Relaxed structures: Os3Ti on amorphous Al2O3

The learned potential PET-MAD made the oxide and the electrode by melting and quenching. DFT then relaxed the atoms toward forces of 0.1 eV/Å.

A periodic stack of oxide and electrode (Al58O87Os61Ti20), relaxed in r2SCAN:
226
Lattice="10.5 0 0 0 10.5 0 0 0 26.6105" pbc="T T T"
O 7.727 8.382 0.254
Al 10.015 3.254 0.522
O 2.08 5.786 0.482
O 7.174 5.552 0.735
Al 0.454 6.281 0.701
O 1.31 3.101 1.069
O 4.447 1.643 1.2
O 4.295 4.51 1.181
O 10.021 4.907 1.388
O 2.551 9.472 1.389
O 9.191 1.895 1.465
Al 5.167 10.397 1.535
Al 10.062 0.327 1.621
O 6.694 3.113 1.607
O 6.915 0.26 1.821
Al 2.965 5.41 1.922
O 0.494 7.572 1.957
O 5.726 8.577 1.963
Al 7.492 8.996 1.968
Al 4.949 3.088 2.077
O 0.997 0.919 2.336
Al 7.622 1.795 2.359
O 9.203 9.535 2.445
Al 7.371 5.793 2.458
Al 2.016 8.246 2.513
O 3.29 7.034 2.634
O 8.073 7.379 2.725
Al 2.567 0.232 2.83
Al 1.42 2.684 2.814
Al 4.933 7.53 3.099
O 4.309 10.369 3.11
Al 9.968 4.691 3.169
Al 9.687 7.867 3.22
O 2.305 4.553 3.32
O 5.838 6.022 3.291
O 8.213 4.577 3.441
O 2.817 1.895 3.542
O 0.071 3.212 3.737
O 5.032 3.402 3.764
O 1.774 9.414 3.852
O 10.259 6.178 3.956
O 7.686 1.968 4.138
Al 5.485 4.826 4.565
O 4.695 8.244 4.683
Al 5.009 9.996 4.692
O 6.695 10.053 4.812
Al 8.024 3.522 4.883
O 10.113 8.373 4.864
Al 2.645 4.877 5.053
Al 0.504 9.894 5.187
Al 2.951 1.802 5.268
O 9.564 0.469 5.387
O 4.183 5.72 5.355
Al 0.153 6.812 5.536
Al 7.79 0.638 5.552
O 1.395 1.075 5.679
O 6.784 4.513 5.729
O 3.866 0.364 5.76
O 3.048 3.394 5.979
O 1.671 5.999 5.986
O 9.259 3.247 6.108
Al 4.527 7.306 6.158
Al 10.37 1.803 6.338
O 1.206 9.181 6.7
O 6.072 6.869 6.865
O 9.909 6.219 6.991
Al 2.749 10.106 7.029
O 3.662 8.489 7.141
Al 6.479 5.203 7.435
Ti 3.533 3.564 7.943
Ti 8.593 3.247 7.976
Ti 1.144 5.687 8.025
Os 7.162 1.163 8.158
Ti 9.063 6.887 8.502
Os 0.374 9.225 8.549
Os 6.507 7.813 8.7
Os 8.486 9.527 8.685
Os 10.098 1.222 8.785
Os 1.18 3.299 8.788
Os 5.747 3.352 9.005
Ti 4.178 8.768 8.974
Os 4.723 1.02 9.156
Os 2.256 0.721 9.264
Os 4.495 5.856 9.306
Os 7.447 5.463 9.859
Os 2.283 5.399 10.339
Os 0.383 7.288 10.319
Os 6.545 10.082 10.309
Os 8.183 2.183 10.354
Ti 10.041 4.371 10.36
Os 3.193 2.869 10.552
Os 8.171 7.895 10.784
Ti 5.551 7.65 11.003
Os 1.135 9.785 11.031
Os 0.505 1.994 11.05
Os 2.98 7.769 11.142
Os 9.088 10.456 11.082
Os 5.669 1.956 11.34
Ti 5.171 4.611 11.295
Os 4.007 10.132 11.389
Os 7.647 3.88 12.046
Os 9.292 5.967 12.088
Os 1.713 4.022 12.504
Os 2.48 1.238 12.566
Os 1.233 6.628 12.729
Os 6.716 6.314 12.756
Ti 9.889 8.54 12.845
Os 7.174 9.254 12.771
Ti 7.823 1.331 12.983
Os 3.796 5.845 13.024
Os 4.017 3.087 13.166
Os 9.948 3.249 13.201
Os 0.086 0.569 13.255
Os 2.084 9.15 13.349
Os 4.643 8.318 13.361
Os 5.177 0.547 13.564
Os 6.321 3.194 14.144
Os 8.308 4.877 14.328
Os 8.213 7.427 14.562
Ti 0.522 5.077 14.848
Os 8.753 10.089 14.81
Ti 1.724 2.248 14.874
Ti 5.625 6.149 15.004
Os 3.025 4.497 15.118
Ti 2.792 7.221 15.126
Os 0.315 7.679 15.199
Os 6.303 9.204 15.155
Os 9.427 2.096 15.32
Os 3.813 9.7 15.536
Os 4.193 1.87 15.598
Os 6.968 1.251 15.694
Ti 0.955 9.948 15.792
Os 7.496 3.878 16.438
Os 5.097 3.877 16.686
Os 9.146 6.212 16.672
Os 7.742 8.297 17.001
Os 5.259 8.029 17.124
Os 3.981 5.965 17.225
Ti 5.274 0.369 17.35
Os 0.502 1.799 17.292
Os 9.95 3.948 17.269
Os 1.261 5.989 17.254
Os 9.09 10.383 17.292
Os 2.627 0.577 17.374
Ti 2.401 3.586 17.69
Os 0.059 8.244 17.784
Ti 2.706 8.525 17.992
Ti 8.277 2.125 18.159
Ti 6.783 5.618 18.151
Os 0.668 10.422 18.867
Al 10.306 4.735 19.468
O 2.775 3.97 19.646
Al 2.938 5.817 19.564
O 3.714 8.346 19.635
O 6.65 4.821 19.777
Al 5.432 8.841 19.884
O 8.207 2.106 20.124
O 6.933 9.895 20.093
O 6.534 7.421 20.322
O 9.646 8.271 20.33
O 0.291 3.313 20.555
O 1.879 6.904 20.606
Al 7.961 8.498 20.639
O 0.477 0.706 20.766
Al 5.905 5.866 20.901
Al 7.171 0.914 20.967
Al 2.018 3.194 20.983
O 10.004 5.607 21.026
O 4.133 5.934 21.088
Al 9.665 1.875 21.214
Al 0.246 7.228 21.173
Al 3.282 8.023 21.344
O 4.813 9.113 21.647
O 5.668 1.265 21.741
O 8.62 0.509 21.95
O 2.698 1.796 21.868
O 2.142 9.271 21.911
Al 1.584 0.385 22.079
O 1.892 4.447 22.285
Al 0.076 4.476 22.307
O 7.809 8.425 22.422
Al 4.348 2.009 22.594
O 6.377 5.778 22.635
O 10.019 2.813 22.742
O 4.628 3.748 22.815
Al 3.357 5.363 22.754
O 3.048 7.254 22.989
O 0.312 7.419 22.998
Al 5.293 9.949 23.171
Al 6.765 7.37 23.373
Al 8.494 9.933 23.359
Al 1.649 8.548 23.498
O 7.504 3.079 23.634
Al 6.172 4.253 23.592
O 0.894 10.401 23.664
O 9.807 5.065 23.838
O 6.853 10.454 23.854
O 4.376 0.867 23.979
O 5.366 8.261 23.989
Al 9.297 3.313 24.319
Al 9.562 6.842 24.273
O 9.276 8.801 24.444
Al 7.319 1.508 24.52
O 3.557 5.552 24.514
O 9.018 1.032 24.573
O 7.707 6.74 24.72
Al 3.96 7.338 24.7
Al 0.223 0.706 25.133
O 2.593 8.546 25.084
O 5.913 4.488 25.324
O 0.339 2.619 25.433
O 3.581 3.037 25.672
O 6.34 2.018 25.84
O 1.986 0.777 25.917
Al 4.643 1.495 25.88
O 8.657 3.599 26.002
Al 4.265 4.861 25.975
O 10.157 7.088 25.987
O 4.964 6.787 26.133
Al 2.005 2.522 26.182
Al 9.309 8.686 26.161
Al 6.752 6.918 26.277
Al 2.869 9.796 26.309
O 4.58 10.212 26.399
Al 6.995 3.785 26.572
O 10.203 10.154 26.584

A periodic stack of oxide and electrode (Al58O87Os61Ti20), relaxed in r2SCAN:
226
Lattice="10.5 0 0 0 10.5 0 0 0 27.9018" pbc="T T T"
Al 3.271 6.098 0.009
O 6.545 3.743 0.075
O 6.91 6.216 0.18
Al 6.152 2.016 0.34
O 9.451 4.892 0.273
Al 0.699 0.7 0.414
O 3.293 4.373 0.353
O 4.398 1.619 0.52
Al 3.948 10.36 0.657
O 2.132 10.063 0.775
Al 3.107 2.798 0.867
Al 7.772 4.843 0.891
O 1.481 6.303 0.884
Al 6.158 7.775 0.912
Al 1.545 8.148 0.95
O 10.21 8.524 1.103
O 4.538 6.832 1.226
Al 0.078 5.542 1.506
O 5.356 9.627 1.472
O 0.051 1.407 1.911
O 6.644 1.587 2.002
O 7.185 7.948 2.329
O 9.493 6.532 2.535
Al 6.721 10.239 2.534
O 2.759 2.558 2.604
O 7.781 4.418 2.576
O 2.412 7.967 2.596
O 8.512 10.121 2.62
O 0.619 4.313 2.676
Al 0.988 2.59 2.831
Al 9.152 8.38 2.793
Al 3.792 6.74 2.881
Al 6.995 2.918 3.175
Al 9.537 0.83 3.486
O 3.115 5.191 3.507
Al 8.497 5.741 3.8
O 0.048 9.071 3.831
O 8.34 2.115 3.957
O 5.46 3.276 4.036
Al 3.525 3.449 4.038
O 4.764 7.519 4.036
Al 6.473 7.743 3.984
Al 1.673 8.373 4.096
Al 1.268 5.164 4.233
O 6.341 9.685 4.186
O 0.541 1.692 4.265
O 6.807 5.919 4.488
O 8.315 7.794 4.515
O 9.871 5.157 4.796
O 1.472 6.823 4.992
O 1.927 3.729 5.091
O 3.883 1.904 5.308
O 1.913 9.682 5.289
O 9.278 0.379 5.464
Al 0.062 9.722 5.569
Al 8.409 2.019 5.775
Al 0.918 2.458 5.826
Al 5.453 2.662 5.776
Al 3.091 0.42 5.939
Al 6.186 10.127 5.861
O 7.714 3.732 5.955
O 6.641 1.353 6.076
Al 6.705 5.162 6.079
Al 8.406 7.801 6.304
O 4.452 9.791 6.27
Al 9.34 4.673 6.433
O 9.889 2.918 6.522
O 10.132 8.26 6.541
O 5.231 4.269 6.617
Al 0.949 7.011 6.719
O 1.743 1.247 6.779
O 8.107 6.097 6.777
O 7.156 8.978 6.854
O 0.267 5.482 7.338
O 2.259 7.816 7.571
Al 3.874 8.716 7.663
Ti 4.673 4.566 8.556
Os 2.005 0.623 8.717
Ti 6.729 9.09 8.876
Ti 0.391 4.708 9.2
Ti 1.777 8.52 9.45
Os 4.219 10.472 9.508
Os 6.946 6.334 9.736
Os 3.893 2.531 9.809
Os 4.84 7.845 9.786
Os 10.404 10.284 9.896
Os 6.376 3.742 10.015
Os 0.847 2.263 10.149
Os 8.883 2.463 10.094
Ti 9.125 7.705 10.162
Os 6.286 1.215 10.274
Os 2.453 4.418 10.693
Os 8.831 4.958 10.667
Os 8.167 10.197 10.759
Os 4.549 5.713 11.026
Os 0.538 6.29 11.178
Os 2.204 0.129 11.454
Os 2.682 7.648 11.597
Os 6.852 8.133 11.615
Os 4.591 9.501 11.838
Ti 4.815 3.255 12.061
Ti 0.314 8.958 12.07
Ti 10.025 1.326 12.276
Os 7.876 3.018 12.312
Ti 6.785 5.461 12.271
Os 2.111 2.53 12.389
Ti 6.54 0.767 12.76
Os 9.075 6.9 12.821
Ti 2.735 5.325 13.092
Ti 10.087 4.557 13.198
Os 4.704 7.261 13.223
Os 3.957 1.026 13.322
Os 8.353 9.58 13.313
Os 2.817 9.121 13.745
Os 0.999 7.069 13.947
Os 6.022 2.721 14.31
Os 0.308 10.214 14.288
Ti 7.165 7.504 14.445
Os 5.495 9.511 14.35
Os 8.727 1.983 14.519
Os 0.808 2.457 14.528
Os 7.913 4.563 14.543
Os 5.298 5.142 14.492
Os 3.388 3.172 14.72
Os 1.382 4.921 15.334
Os 3.317 6.974 15.31
Os 2.417 0.761 15.427
Os 7.389 0.317 15.666
Os 9.53 6.225 15.707
Os 9.207 8.812 15.697
Os 4.884 1.266 15.99
Ti 1.343 8.737 16.247
Os 9.727 3.58 16.256
Os 3.946 9.194 16.398
Os 6.644 5.956 16.529
Ti 3.847 4.808 16.679
Ti 0.013 0.868 16.804
Ti 6.907 3.194 16.756
Os 6.493 8.506 16.875
Os 1.973 2.819 17.15
Os 0.804 5.322 17.765
Os 4.577 7.049 17.813
Os 2.648 0.365 17.879
Os 10.015 7.559 17.89
Os 8.612 9.817 17.913
Os 6.236 0.544 18.02
Os 8.587 1.883 18.137
Os 8.558 5.129 18.056
Os 4.408 2.568 18.206
Os 2.101 7.282 18.431
Os 5.83 4.787 18.659
Os 4.621 9.454 18.803
Os 0.685 9.615 18.822
Ti 7.465 7.29 18.867
Ti 0.093 3.257 18.966
Os 2.92 4.473 18.962
Ti 6.688 2.647 19.624
Al 9.754 1.01 20.193
O 4.094 8.824 20.676
O 0.279 2.493 20.753
Al 1.319 6.651 20.846
O 7.066 7.37 20.792
O 2.425 5.201 20.947
O 1.019 9.595 20.878
Al 6.431 4.921 21.212
Al 5.346 7.684 21.351
O 6.518 3.098 21.459
O 10.121 7.271 21.461
Al 2.597 9.231 21.53
O 9.358 0.248 21.712
O 5.004 5.922 21.724
Al 8.412 6.988 21.944
Al 10.063 9.121 22.006
O 2.269 7.582 22.143
Al 3.603 4.711 22.245
Al 0.895 2.987 22.371
O 2.674 3.1 22.593
O 7.692 5.464 22.552
O 5.632 8.831 22.669
O 7.188 0.684 22.75
O 0.382 4.558 22.933
O 8.441 8.469 22.898
Al 6.269 2.195 23.019
O 2.869 10.24 22.96
Al 8.885 1.239 23.3
O 0.213 1.655 23.396
O 4.96 3.711 23.365
Al 7.157 9.566 23.44
O 0.366 9.366 23.55
O 4.871 1.179 23.714
Al 4.559 9.839 23.74
O 7.858 2.841 23.758
O 3.372 5.628 23.819
Al 2.631 7.194 23.806
Al 1.392 0.299 24.034
Al 3.634 2.411 23.953
Al 7.814 4.556 24.138
Al 0.396 5.261 24.475
O 1.069 6.913 24.631
O 3.635 8.411 24.625
O 8.701 0.297 24.814
O 2.283 1.586 24.902
Al 4.576 4.818 24.874
O 6.104 9.611 24.887
O 9.207 5.101 25.12
Al 0.262 8.492 25.083
O 6.415 4.891 25.254
O 3.707 3.408 25.53
O 1.505 9.689 25.67
O 0.946 4.212 25.893
Al 2.119 2.879 26.107
O 9.585 8.063 26.213
Al 3.021 8.953 26.184
Al 8.632 1.081 26.354
O 4.45 5.843 26.475
Al 9.775 4.181 26.558
Al 6.186 9.878 26.572
O 9.109 2.66 26.675
O 4.4 9.83 26.917
O 6.889 0.966 27.023
Al 6.004 5.199 26.956
O 2.642 7.781 27.399
O 9.71 0.127 27.459
O 7.219 8.833 27.621
Al 9.12 8.909 27.606
O 1.75 2.117 27.724

A periodic stack of oxide and electrode (Al58O87Os61Ti20), relaxed in r2SCAN:
226
Lattice="10.5 0 0 0 10.5 0 0 0 27.2804" pbc="T T T"
O 4.884 2.552 0.011
O 7.089 4.074 0.021
O 0.104 7.522 0.125
O 6.327 10.497 0.232
Al 5.428 4.229 0.39
Al 6.169 8.782 0.386
O 0.779 1.812 0.6
Al 0.985 3.581 0.727
O 7.889 8.26 0.787
Al 2.811 5.525 0.91
Al 6.081 1.49 0.994
O 4.661 8.571 1.243
O 0.936 9.726 1.192
Al 8.203 3.761 1.304
O 9.988 4.104 1.549
O 7.761 2 1.646
O 2.571 3.842 1.577
O 2.162 6.815 1.921
Al 0.775 8.01 1.865
Al 1.194 0.774 2.024
O 5.11 4.374 2.182
O 5.098 1.702 2.486
O 7.85 5.029 2.459
O 9.742 7.128 2.517
Al 3.774 3.049 2.643
Al 8.104 7.922 2.58
O 6.435 7.242 2.678
Al 8.496 0.896 2.85
O 2.687 1.269 2.784
Al 9.875 5.347 2.943
Al 4.859 8.052 2.863
O 10.276 0.897 3.046
Al 6.246 5.487 3.026
O 7.978 9.688 3.13
Al 4.158 0.597 3.512
O 1.148 5.265 3.695
O 4.1 6.709 3.737
O 1.331 8.293 3.745
Al 2.261 6.704 3.842
O 4.675 9.451 3.955
O 3.338 3.511 4.352
O 8.334 1.589 4.454
O 9.203 4.915 4.5
O 8.154 7.635 4.708
O 6.273 5.578 4.791
Al 10.291 1.167 4.854
Al 1.68 4.056 4.921
Al 8.061 9.361 4.939
O 0.387 2.829 4.971
O 4.538 1.149 5.124
Al 7.95 5.965 5.226
Al 0.734 9.113 5.194
O 9.656 9.955 5.322
O 1.419 0.265 5.397
Al 4.587 6.252 5.544
O 2.714 6.402 5.678
Al 4.324 2.844 5.8
Al 5.062 9.801 5.756
O 6.843 10.334 5.838
Al 9.75 3.95 5.931
Al 7.419 1.625 5.963
O 5.287 7.886 6.263
O 0.856 4.758 6.43
O 6.129 2.719 6.463
O 4.582 4.644 6.476
O 0.742 7.954 6.521
O 8.956 2.388 6.693
O 8.475 5.103 6.685
O 2.864 2.422 6.809
Al 2.312 0.681 6.878
O 3.718 10.035 6.931
Al 1.489 6.352 7.049
Al 5.854 4.127 7.627
Os 5.898 7.813 8.223
Os 10.422 8.703 8.237
Ti 8.782 5.599 8.434
Os 9.847 2.189 8.508
Ti 2.164 2.881 8.602
Ti 3.997 9.679 8.792
Ti 8.779 0.17 9.232
Os 1.12 0.427 9.168
Os 8.301 7.886 9.263
Os 4.004 6.792 9.531
Os 5.748 1.649 9.572
Os 6.55 5.629 9.574
Os 6.481 9.858 9.6
Os 0.342 6.592 9.651
Os 2.094 8.437 9.819
Os 4.735 3.958 9.972
Os 10.371 4.112 9.963
Ti 7.792 3.326 10.134
Os 2.374 4.873 10.149
Os 3.462 1.454 10.253
Os 10.163 9.004 10.844
Os 6.275 7.694 11.056
Os 1.522 2.593 11.441
Ti 8.712 6.133 11.358
Ti 9.974 1.079 11.57
Os 7.399 1.266 11.599
Os 1.937 10.358 11.577
Os 3.824 8.025 11.676
Ti 4.967 10.237 11.743
Os 5.121 5.659 12.086
Ti 7.974 9.284 12.071
Ti 5.252 2.724 12.161
Os 9.488 3.446 12.182
Os 0.901 5.417 12.23
Os 1.335 7.917 12.359
Os 3.09 4.124 12.718
Os 7.21 4.033 12.965
Os 3.248 1.425 13.209
Os 9.62 7.553 13.385
Os 0.175 10.05 13.604
Os 7.308 6.49 13.693
Os 3.211 6.598 13.725
Ti 5.506 8.166 13.79
Os 6.491 0.139 13.9
Os 2.828 9.268 13.864
Os 0.765 2.342 13.997
Ti 8.391 1.904 14.106
Ti 9.628 4.984 14.261
Os 5.124 4.88 14.468
Os 1.582 4.878 14.759
Os 8.461 9.394 14.796
Os 5.765 2.491 14.902
Os 1.903 0.511 15.397
Ti 3.221 2.919 15.401
Ti 0.807 8.016 15.39
Os 4.507 0.28 15.54
Os 7.443 4.518 15.596
Os 3.841 8.001 15.837
Os 9.893 0.798 15.944
Os 8.722 7.022 15.943
Os 5.96 6.49 16.291
Os 6.204 9.003 16.27
Os 7.11 0.945 16.505
Os 0.618 3.21 16.461
Os 3.47 5.523 16.491
Os 8.641 2.829 16.92
Os 0.271 5.699 16.948
Os 8.76 9.295 17.348
Ti 5.698 3.944 17.369
Os 4.272 1.862 17.485
Os 1.995 7.457 17.63
Os 0.693 9.697 17.572
Os 3.295 9.871 17.572
Os 1.778 1.551 17.778
Os 8.139 5.319 18.051
Ti 2.597 4.146 18.219
Os 7.29 7.61 18.315
Os 4.735 7.799 18.252
Ti 5.757 10.33 18.402
Ti 9.947 3.828 18.815
Ti 10.23 7.487 18.755
O 2.239 4.922 20.145
Al 7.574 4.072 20.194
O 3.979 7.649 20.227
Al 2.458 6.703 20.31
O 9.109 3.144 20.425
O 5.621 10.427 20.385
O 0.87 7.638 20.537
O 1.052 2.357 20.978
O 6.278 2.902 20.95
Al 4.41 9.22 20.958
O 2.802 10.125 20.982
Al 1.195 9.303 21.095
O 10.462 0.041 21.201
Al 8.77 6.738 21.222
Al 6.521 1.127 21.308
O 3.455 2.667 21.324
Al 9.839 1.859 21.43
Al 2.005 3.771 21.427
O 8.216 0.903 21.542
Al 2.38 1.25 21.529
O 7.71 5.341 21.515
O 8.341 8.363 21.576
Al 4.871 3.475 21.886
O 5.021 5.242 22.047
Al 8.976 9.87 22.007
O 2.639 6.648 22.212
O 9.938 6.414 22.641
O 4.754 8.652 22.625
O 1.137 8.877 22.849
O 5.808 0.842 22.874
Al 6.642 5.188 22.875
Al 4.364 6.803 22.895
Al 1.092 7.129 22.955
O 9.996 2.521 23.128
O 1.87 1.003 23.209
O 1.92 3.947 23.199
O 7.09 3.619 23.551
O 4.677 3.259 23.669
O 6.336 6.669 23.711
O 9.447 10.107 23.703
Al 0.739 10.244 24.019
Al 1.169 2.434 24.11
Al 5.225 9.924 24.065
Al 6.039 2.1 24.172
Al 8.679 3.083 24.191
Al 3.322 4.199 24.326
Al 9.645 6.079 24.404
O 3.88 5.927 24.508
O 6.936 9.449 24.627
O 0.834 6.594 24.669
O 7.737 1.686 24.882
O 9.346 4.492 24.926
Al 7.01 7.704 24.924
Al 8.355 0.04 25.042
O 4.916 0.979 25.077
O 4.201 8.816 25.117
O 0.408 1.284 25.227
O 8.697 7.345 25.338
O 2.65 2.932 25.398
O 1.238 9.413 25.517
Al 4.334 6.935 25.978
Al 3.74 1.693 26.172
Al 2.866 9.236 26.167
Al 1.212 6.703 26.356
O 6.001 7.494 26.354
O 9.329 10.033 26.455
O 2.758 7.484 26.647
Al 0.685 0.297 26.71
O 2.783 0.378 26.807
Al 9.162 8.313 26.858
O 1.443 5.09 27.061
O 4.293 5.484 27.166

A periodic stack of oxide and electrode (Al58O87Os61Ti20), relaxed in r2SCAN:
226
Lattice="10.5 0 0 0 10.5 0 0 0 27.9192" pbc="T T T"
O 4.395 3.15 0.134
O 6.903 2.285 0.217
Al 1.453 8.584 0.189
O 7.945 10.156 0.232
Al 9.193 5.564 0.494
O 5.588 7.887 0.466
O 5.057 0.387 0.589
Al 1.951 5.935 0.622
Al 5.941 3.697 0.739
Al 4.421 9.235 0.76
O 8.635 3.919 0.885
O 8.131 6.756 1.049
Al 9.684 10.134 0.964
Al 6.812 0.733 1.132
O 10.113 1.364 1.059
O 0.297 5.466 1.208
Al 1.387 1.11 1.526
O 2.218 7.486 1.47
O 1.047 9.834 1.567
Al 6.565 6.871 1.668
O 5.655 5.184 1.793
Al 9.147 2.585 1.897
O 2.481 4.943 2.219
O 2.713 1.731 2.427
O 7.678 1.853 2.537
O 3.914 9.272 2.496
O 9.169 9.572 2.491
Al 0.788 4.743 2.802
Al 4.126 5.139 2.784
O 6.485 10.248 2.792
O 0.014 3.123 2.91
Al 2.861 7.93 2.989
O 6.772 7.684 3.264
O 4.145 6.774 3.468
Al 7.861 9.22 3.628
Al 0.12 9.429 3.579
Al 4.966 9.986 3.728
Al 3.484 2.321 3.833
O 4.439 3.857 3.938
Al 6.777 1.452 4.028
O 0.528 0.551 4.052
O 4.877 1.203 4.15
O 1.514 8.295 4.053
Al 0.461 2.23 4.439
O 0.372 5.303 4.355
Al 5.552 7.275 4.518
O 9.287 8.595 4.574
O 2.106 2.915 4.842
O 7.693 0.202 4.955
O 6.815 2.953 4.97
O 5.147 8.885 5.087
O 5.985 5.832 5.377
O 9.524 2.365 5.475
Al 5.479 4.094 5.489
Al 1.543 7.527 5.682
O 2.555 6.128 5.833
Al 2.47 4.37 5.979
Al 10.301 5.334 5.993
Al 8.862 0.828 6.164
Al 8.017 3.32 6.295
O 8.614 5.014 6.288
Al 9.181 8.279 6.28
O 10.457 7.062 6.379
O 7.524 7.745 6.545
O 4.052 3.893 6.613
O 1.951 8.878 6.743
O 0.918 4.163 6.849
O 9.764 9.938 6.785
Al 7.085 5.96 6.944
O 6.517 4.123 7.083
O 8.104 1.875 7.403
Ti 6.03 8.804 7.574
Al 0.866 10.017 7.64
O 1.087 1.323 7.934
Os 2.835 7.541 8.228
Al 0.799 3.14 8.337
Ti 5.047 4.296 8.37
Os 5.195 6.912 8.833
Ti 8.231 2.176 9.346
Os 9.596 6.895 9.543
Os 3.845 9.576 9.485
Os 7.489 8.177 9.597
Os 6.117 0.292 9.686
Os 1.583 5.977 9.777
Os 1.003 8.762 9.803
Ti 1.525 0.976 9.874
Os 9.808 4.45 9.889
Os 7.146 5.246 9.922
Os 9.258 10.05 9.995
Os 6.1 2.86 10.542
Os 1.968 3.469 10.661
Os 4.368 4.921 10.67
Ti 3.503 7.521 10.757
Os 3.917 1.382 10.864
Os 10.072 1.914 11.289
Os 6.042 7.147 11.372
Os 7.544 1.03 11.849
Ti 8.593 6.296 11.813
Ti 0.696 7.273 11.804
Os 8.203 3.689 11.921
Os 2.661 9.789 11.865
Os 5.415 9.796 11.853
Os 7.993 8.998 12.002
Os 0.209 9.922 12.086
Os 0.253 4.561 12.247
Os 3.559 3.334 12.651
Ti 5.969 4.898 12.69
Os 2.656 5.805 12.712
Ti 1.673 1.484 13.109
Os 5.367 1.712 13.094
Os 4.123 7.848 13.252
Os 6.587 7.455 13.85
Os 9.408 0.457 13.911
Os 9.874 3.024 13.925
Ti 9.363 8.185 14.062
Os 3.924 10.381 14.097
Ti 1.743 8.64 14.17
Ti 6.902 10.046 14.227
Os 7.48 2.551 14.268
Os 0.459 6.263 14.348
Os 1.81 4.043 14.41
Ti 8.233 5.37 14.671
Os 5.287 3.768 14.899
Os 3.583 6.074 15.111
Os 3.208 2.172 15.313
Os 5.716 1.231 15.675
Os 0.499 1.58 15.699
Ti 4.634 8.577 15.779
Os 10.343 9.61 16.041
Os 2.339 10.293 16.122
Os 10.034 4.148 16.216
Os 5.914 5.98 16.164
Os 7.559 7.99 16.228
Ti 8.337 1.096 16.401
Os 9.864 6.98 16.539
Os 7.326 3.743 16.634
Os 1.873 7.749 16.61
Os 1.719 5.237 16.713
Os 3.919 4.092 17.034
Os 4.064 1.335 17.644
Os 1.735 2.786 17.606
Os 6.26 10.115 17.703
Ti 3.793 6.618 17.876
Ti 8.365 5.657 17.967
Os 8.74 9.236 18.083
Os 3.743 9.317 18.131
Os 9.482 2.837 18.201
Os 0.095 0.63 18.279
Os 6.333 2.244 18.312
Ti 6.156 7.765 18.304
Os 5.75 4.894 18.61
Ti 0.867 8.726 18.703
Os 2.315 0.553 19.213
Os 8.132 0.857 19.285
Ti 4.08 3.131 19.43
O 8.844 5.957 19.853
Al 9.018 7.715 20.066
Al 9.811 4.492 20.271
O 0.255 8.104 20.49
O 0.887 5.041 20.686
Al 4.763 5.5 20.903
O 3.098 1.267 20.963
O 3.471 4.09 21.067
O 8.714 0.708 21.266
O 8.125 8.13 21.645
O 8.802 3.804 21.723
O 6.343 5.716 21.745
Al 2.077 5.513 21.829
O 0.791 2.128 21.85
Al 9.584 2.149 21.947
Al 2.396 2.802 21.926
O 3.626 6.549 21.95
Al 0.942 8.421 22.053
O 2.529 9.183 22.22
Al 8.634 9.74 22.266
Al 3.236 0.348 22.494
Al 7.375 4.515 22.643
Al 6.928 7.156 22.606
O 1.15 6.821 22.782
O 2.014 4.185 23.033
O 10.259 9.384 23.009
Al 3.784 8.046 23.112
O 5.624 8.157 23.202
O 3.509 2.004 23.269
O 6.296 3.403 23.357
O 7.516 10.113 23.533
O 9.26 1.905 23.683
O 4.18 10.041 23.746
O 7.733 6.042 23.768
Al 5.096 2.474 24.187
Al 5.895 9.836 24.214
Al 0.635 6.133 24.304
O 9.945 4.843 24.449
Al 8.027 1.074 24.738
Al 2.453 3.845 24.666
O 6.187 1.16 24.813
Al 9.949 3.121 24.825
O 3.079 7.988 24.819
Al 10.418 9.287 24.811
O 10.093 7.465 24.978
O 2.042 5.492 25.128
O 1.176 2.678 25.303
O 4.122 3.62 25.262
Al 8.681 6.282 25.288
O 1.389 10.136 25.371
O 9.016 10.164 25.536
Al 3.521 9.601 25.619
O 5.364 9.165 25.831
O 8.631 2.532 25.906
O 3.593 0.924 26.013
O 4.802 6.372 26.02
Al 1.813 1.194 26.075
Al 2.942 6.66 26.101
O 7.644 7.66 26.194
Al 5.882 7.634 26.554
Al 4.613 4.628 26.68
O 8.857 5.209 26.707
Al 8.527 9.075 26.862
Al 7.924 3.577 27.121
O 6.356 4.505 27.118
O 1.512 7.103 27.116
O 3.196 5.343 27.473
O 3.117 9.181 27.459
O 10.161 8.957 27.612
Al 3.89 1.515 27.716
O 2.055 1.438 27.824
